Relaxed crystal structures

Cs2GeF6 (P-3m1), relaxed in r2SCAN:
{"group": "P-3m1", "cell": {"a": 6.138, "c": 4.99}, "sites": [["Cs", "2d", "1/3", "2/3", 0.3025], ["Ge", "1a", 0, 0, 0], ["F", "6i", 0.1405, 0.8595, 0.7951]]}

Na2HfF6 (P-3m1), relaxed in r2SCAN:
{"group": "P-3m1", "cell": {"a": 5.695, "c": 4.575}, "sites": [["Na", "2d", "1/3", "2/3", 0.4117], ["Hf", "1a", 0, 0, 0], ["F", "6i", 0.1671, 0.8329, 0.7532]]}

K2PbF6 (P-3m1), relaxed in r2SCAN:
{"group": "P-3m1", "cell": {"a": 6.02, "c": 4.561}, "sites": [["K", "2d", "1/3", "2/3", 0.2901], ["Pb", "1a", 0, 0, 0], ["F", "6i", 0.1692, 0.8308, 0.7608]]}
